Relaxed point defects in TaTc2TiNbMo2 (Cmmm)

Each is one defect in a periodic cell, named by the atoms that it adds and removes. Nearby atoms may have rearranged, and its site needn't be the most stable one. Unless it was free, the lattice is the bulk crystal's, which may come from another functional.

One Ti vacancy (Mo20Nb10Ta10Tc20Ti9), relaxed in r2SCAN:
69
Lattice="-8.9255 0 4.4639 -4.4627 0 -8.9279 6.6941 -11.1164 4.4639" pbc="T T T"
Nb -2.233 -3.136 -6.697
Tc -4.462 -1.568 -6.705
Tc 0.039 -9.499 -4.464
Mo -4.48 -6.307 -4.458
Mo 0.013 -6.31 -4.465
Mo -2.234 -4.828 -4.464
Ti -8.928 -3.122 -4.468
Ti -4.459 -3.122 -4.464
Tc -11.159 -1.569 -4.466
Tc -6.694 -1.588 -4.464
Tc -2.23 -1.584 -4.46
Ta -8.92 -0.006 -4.465
Ta -4.462 -0.009 -4.452
Ta 0.005 -11.115 -2.233
Tc -2.239 -9.529 -2.234
Tc 2.232 -9.512 -2.247
Nb -4.518 -8.019 -2.237
Nb -0.013 -7.974 -2.213
Mo -6.695 -6.306 -2.209
Mo -2.241 -6.309 -2.234
Mo -8.925 -4.826 -2.228
Mo -4.463 -4.825 -2.23
Mo 0.007 -4.821 -2.239
Nb -6.697 -3.147 -2.233
Nb -2.232 -3.138 -2.234
Tc -8.925 -1.582 -2.224
Tc -4.456 -1.584 -2.229
Ta -11.16 -0.003 -2.231
Ta -6.696 -0.005 -2.227
Tc -4.503 -9.499 -0.006
Tc 0.007 -9.529 -0.001
Tc -6.694 -7.953 -0.015
Ti -2.24 -7.992 -0.006
Ti 2.235 -7.995 0.006
Mo -4.478 -6.308 -0.005
Mo 0.01 -6.296 -0.004
Mo -6.695 -4.811 -0.001
Mo -2.229 -4.82 -0.006
Ti -8.927 -3.118 0
Ti -4.462 -3.123 0.001
Ti 0.002 -3.111 0.005
Tc -6.696 -1.584 0.002
Tc -2.227 -1.57 -0.002
Ta -4.468 -0.01 0.002
Ta 4.495 -11.098 2.237
Tc -2.242 -9.531 2.228
Tc 2.248 -9.531 2.244
Nb -4.448 -7.973 2.247
Nb 0 -7.975 2.231
Mo -6.693 -6.329 2.202
Mo -2.233 -6.305 2.223
Mo 2.241 -6.308 2.24
Mo -4.466 -4.821 2.224
Mo -0.003 -4.815 2.231
Nb -6.691 -3.147 2.235
Nb -2.228 -3.137 2.227
Tc -8.924 -1.573 2.237
Tc -4.47 -1.581 2.233
Ta -2.232 -11.094 4.501
Tc -4.469 -9.534 4.468
Tc -0.002 -9.535 4.47
Ti -2.23 -8.021 4.483
Ti 2.233 -7.991 4.463
Mo -4.458 -6.308 4.471
Mo -6.69 -4.821 4.474
Mo -2.234 -4.824 4.458
Ta -0.032 -11.1 6.697
Nb -4.409 -8.02 6.696
Ta -2.229 -11.084 8.891

One Ta vacancy (Mo20Nb10Ta9Tc20Ti10), relaxed in r2SCAN:
69
Lattice="-8.9255 0 4.4639 -4.4627 0 -8.9279 6.6941 -11.1164 4.4639" pbc="T T T"
Ta -4.456 -0.026 -8.883
Nb -2.285 -3.088 -6.7
Ta -6.667 -0.022 -6.694
Tc 0.007 -9.534 -4.452
Mo -4.463 -6.296 -4.459
Mo -0.006 -6.292 -4.468
Mo -2.241 -4.799 -4.475
Ti -8.933 -3.126 -4.46
Ti -4.46 -3.099 -4.493
Tc -6.697 -1.579 -4.465
Tc -2.233 -1.553 -4.507
Ta -4.454 -0.026 -4.508
Tc -11.161 -1.555 -4.428
Tc 2.259 -9.572 -2.23
Tc -2.234 -9.538 -2.229
Nb -4.47 -7.976 -2.232
Nb -0.007 -7.978 -2.231
Mo -6.696 -6.306 -2.235
Mo -2.234 -6.303 -2.232
Mo -8.936 -4.803 -2.236
Mo -4.463 -4.813 -2.234
Mo -0.003 -4.814 -2.233
Nb -6.69 -3.148 -2.235
Nb -2.231 -3.145 -2.233
Tc -8.948 -1.58 -2.235
Tc -4.453 -1.587 -2.249
Tc -11.181 -0.011 -2.234
Ta -6.699 -0.003 -2.237
Ta -2.235 -11.114 -0.002
Tc -4.466 -9.54 0.015
Tc -0.001 -9.536 0
Ti -6.692 -8.01 0.002
Ti -2.243 -8.004 0.003
Ti 2.235 -8.007 -0.001
Mo -4.465 -6.303 0.003
Mo -0.003 -6.296 -0.007
Mo -6.695 -4.825 0
Mo -2.226 -4.815 0.007
Ti -8.935 -3.121 -0.017
Ti -4.459 -3.126 0.007
Ti 0 -3.1 0.025
Tc -6.699 -1.59 -0.008
Tc -2.229 -1.578 0.008
Ta -8.928 -0.002 -0.002
Ta -4.465 0 -0.002
Ta 4.462 -11.112 2.23
Tc -2.274 -9.56 2.231
Tc 2.234 -9.537 2.22
Nb -4.466 -7.98 2.235
Nb 0.007 -7.973 2.229
Mo -6.7 -6.314 2.232
Mo -2.238 -6.314 2.234
Mo 2.231 -6.298 2.232
Mo -4.457 -4.816 2.232
Mo 0.001 -4.84 2.229
Nb -6.699 -3.147 2.226
Nb -2.18 -3.107 2.234
Tc -8.93 -1.587 2.239
Tc -4.466 -1.591 2.239
Ta -6.701 -0.003 2.235
Tc -4.463 -9.538 4.451
Tc -0.01 -9.533 4.455
Ti -2.243 -8.004 4.46
Ti 2.233 -7.995 4.469
Mo -4.469 -6.296 4.463
Mo -6.703 -4.804 4.469
Mo -2.225 -4.816 4.458
Tc -2.236 -9.539 6.705
Nb -4.464 -7.973 6.702

One Nb vacancy (Mo20Nb9Ta10Tc20Ti10), relaxed in r2SCAN:
69
Lattice="-8.9255 0 4.4639 -4.4627 0 -8.9279 6.6941 -11.1164 4.4639" pbc="T T T"
Nb -2.228 -3.14 -6.697
Tc -4.451 -1.582 -6.712
Tc 0.001 -9.526 -4.463
Mo -4.461 -6.294 -4.46
Mo 0.004 -6.281 -4.465
Ti -8.921 -3.117 -4.471
Ti -4.461 -3.121 -4.461
Tc -6.696 -1.584 -4.472
Tc -2.229 -1.578 -4.457
Ta -8.932 0 -4.474
Mo -2.219 -4.807 -4.447
Ta 0.003 -11.106 -2.234
Tc -2.243 -9.544 -2.232
Tc 2.233 -9.53 -2.238
Nb -4.462 -7.989 -2.231
Nb 0 -7.962 -2.232
Mo -6.7 -6.298 -2.235
Mo -2.235 -6.298 -2.228
Mo -8.927 -4.808 -2.231
Mo -4.462 -4.812 -2.23
Mo 0.034 -4.799 -2.232
Nb -6.7 -3.142 -2.232
Nb -2.194 -3.105 -2.231
Tc -8.928 -1.586 -2.227
Tc -4.465 -1.585 -2.225
Ta -2.189 -0.024 -2.231
Ti 0.017 -3.079 -0.055
Ta 2.235 -11.11 0.002
Tc -4.467 -9.543 -0.004
Tc -0.001 -9.524 0.001
Ti -6.695 -7.992 0.002
Ti -2.234 -7.997 0
Ti 2.235 -7.988 0.004
Mo -4.471 -6.284 0.001
Mo 0.007 -6.279 0.002
Mo -6.697 -4.799 0.018
Mo -2.222 -4.806 -0.005
Ti -4.458 -3.122 -0.005
Tc -6.696 -1.619 0.039
Tc -2.232 -1.578 -0.003
Ta -8.925 -0.016 0.021
Ti -8.912 -3.08 0.056
Ta -4.463 -11.105 2.233
Ta 0.001 -11.115 2.227
Tc -2.232 -9.536 2.236
Tc 2.239 -9.534 2.233
Nb -4.461 -7.961 2.231
Nb -0.001 -7.975 2.238
Mo -6.698 -6.299 2.231
Mo -2.223 -6.297 2.227
Mo 2.234 -6.295 2.237
Mo -4.504 -4.778 2.226
Mo 0.01 -4.807 2.226
Tc -6.713 -3.171 2.229
Nb -2.228 -3.136 2.225
Tc -4.48 -1.6 2.228
Ta -6.745 -0.063 2.229
Mo -6.693 -4.797 4.442
Tc -6.693 -1.616 4.418
Ta -8.924 -0.013 4.44
Ta 2.227 -11.114 4.469
Tc -4.461 -9.526 4.466
Tc -0.003 -9.546 4.468
Ti -2.23 -7.998 4.46
Ti 2.229 -7.999 4.466
Mo -4.47 -6.283 4.455
Mo -2.234 -4.816 4.452
Tc -2.229 -9.545 6.694
Nb -4.466 -7.978 6.695

One Mo vacancy (Mo19Nb10Ta10Tc20Ti10), relaxed in r2SCAN:
69
Lattice="-8.9255 0 4.4639 -4.4627 0 -8.9279 6.6941 -11.1164 4.4639" pbc="T T T"
Nb -2.231 -3.14 -6.697
Tc -4.463 -1.584 -6.697
Ta -6.694 0 -6.693
Tc 0 -9.517 -4.46
Mo -4.473 -6.299 -4.461
Mo 0.046 -6.248 -4.461
Mo -2.22 -4.821 -4.461
Ti -8.925 -3.12 -4.466
Ti -4.47 -3.123 -4.46
Tc -6.696 -1.589 -4.458
Tc -2.23 -1.585 -4.463
Ta -8.923 -0.005 -4.466
Ta -4.462 -0.005 -4.46
Tc -2.231 -9.526 -2.23
Tc 2.233 -9.521 -2.231
Nb -4.475 -7.964 -2.224
Nb 0.012 -7.965 -2.236
Mo -6.697 -6.265 -2.197
Mo -2.231 -6.306 -2.23
Mo -8.928 -4.809 -2.235
Mo -4.463 -4.81 -2.239
Mo 0.001 -4.808 -2.229
Nb -6.697 -3.17 -2.178
Nb -2.231 -3.136 -2.233
Tc -8.921 -1.594 -2.225
Tc -4.47 -1.594 -2.226
Ta -11.156 0 -2.234
Ta -6.694 -0.005 -2.234
Tc -4.463 -9.519 -0.001
Tc 0.003 -9.529 0.001
Ti -6.695 -8 0.001
Ti -2.226 -8 -0.003
Ti 2.236 -8 0.009
Mo 0.01 -6.299 -0.003
Mo -4.509 -6.249 -0.002
Mo -2.243 -4.82 -0.005
Ti -8.899 -3.131 0
Ti -4.489 -3.133 -0.004
Ti 0.009 -3.121 -0.008
Tc -6.694 -1.565 -0.001
Tc -2.232 -1.581 -0.003
Ta 4.463 -11.114 2.232
Tc -2.234 -9.53 2.229
Tc 2.233 -9.53 2.237
Nb -4.47 -7.966 2.219
Nb 0 -7.982 2.233
Mo -6.693 -6.264 2.2
Mo -2.238 -6.307 2.223
Mo 2.236 -6.305 2.241
Mo -4.46 -4.81 2.23
Mo 0 -4.816 2.231
Nb -6.692 -3.168 2.174
Nb -2.23 -3.141 2.229
Tc -8.918 -1.589 2.224
Tc -4.468 -1.593 2.224
Ta -6.694 0 2.233
Ta -2.238 -11.114 4.461
Ta 2.235 -11.114 4.467
Tc -4.464 -9.525 4.465
Tc -0.004 -9.523 4.466
Ti -2.237 -7.998 4.457
Ti 2.225 -7.998 4.47
Mo -4.464 -6.299 4.464
Mo -6.69 -4.817 4.45
Mo -2.235 -4.818 4.475
Tc -6.692 -1.584 4.455
Tc -2.233 -9.521 6.697
Nb -4.456 -7.964 6.71
Ta -2.23 -11.115 8.927

One Tc vacancy (Mo20Nb10Ta10Tc19Ti10), relaxed in r2SCAN:
69
Lattice="-8.9255 0 4.4639 -4.4627 0 -8.9279 6.6941 -11.1164 4.4639" pbc="T T T"
Nb -2.228 -3.138 -6.695
Tc -4.462 -1.577 -6.695
Mo -4.463 -6.297 -4.463
Mo 0.008 -6.305 -4.455
Mo -2.23 -4.822 -4.461
Ti -8.924 -3.119 -4.464
Ti -4.463 -3.117 -4.461
Tc -11.158 -1.585 -4.463
Tc -6.692 -1.584 -4.467
Tc -2.234 -1.585 -4.467
Ta -8.925 -0.005 -4.464
Ta 2.232 -11.094 -4.433
Ta 0.039 -11.092 -2.231
Tc -2.222 -9.53 -2.23
Nb -4.465 -7.973 -2.232
Nb 0.053 -8.012 -2.229
Mo -6.696 -6.305 -2.231
Mo -2.222 -6.308 -2.229
Mo -8.926 -4.815 -2.233
Mo -4.464 -4.815 -2.232
Mo -0.004 -4.815 -2.231
Nb -6.693 -3.139 -2.237
Nb -2.231 -3.14 -2.233
Tc -8.933 -1.58 -2.232
Tc -4.462 -1.581 -2.24
Ta -2.231 -0.005 -2.231
Ta 2.231 -11.094 -0.03
Tc -4.463 -9.537 0.003
Tc 0 -9.536 -0.001
Ti -6.694 -8.023 0.029
Ti -2.232 -7.991 0.001
Ti 2.232 -8.022 -0.029
Mo -4.471 -6.306 0.004
Mo 0.009 -6.306 -0.004
Mo -6.695 -4.82 -0.008
Mo -2.231 -4.826 0
Ti -8.929 -3.12 -0.005
Ti -4.46 -3.12 -0.002
Ti 0 -3.116 -0.003
Tc -6.694 -1.587 -0.002
Tc -2.229 -1.585 0.001
Ta -8.927 -0.001 -0.002
Ta -4.461 -0.001 0.002
Ta -4.502 -11.093 2.231
Ta -0.001 -11.115 2.232
Tc -2.241 -9.529 2.231
Tc 2.234 -9.53 2.226
Nb -4.516 -8.012 2.232
Nb 0.003 -7.972 2.234
Mo -6.693 -6.274 2.233
Mo -2.241 -6.307 2.23
Mo 2.233 -6.305 2.233
Mo -4.46 -4.815 2.23
Mo 0.002 -4.815 2.231
Nb -6.696 -3.14 2.231
Nb -2.234 -3.139 2.229
Tc -8.925 -1.581 2.238
Tc -4.454 -1.582 2.232
Ta -6.694 0 2.232
Tc -4.464 -9.537 4.46
Tc 0 -9.529 4.465
Tc 4.464 -9.537 4.47
Ti -2.235 -7.994 4.457
Ti 2.236 -7.994 4.474
Mo -4.471 -6.305 4.457
Mo -6.694 -4.819 4.472
Mo -2.233 -4.822 4.461
Tc -2.234 -9.529 6.704
Nb -4.463 -7.971 6.697
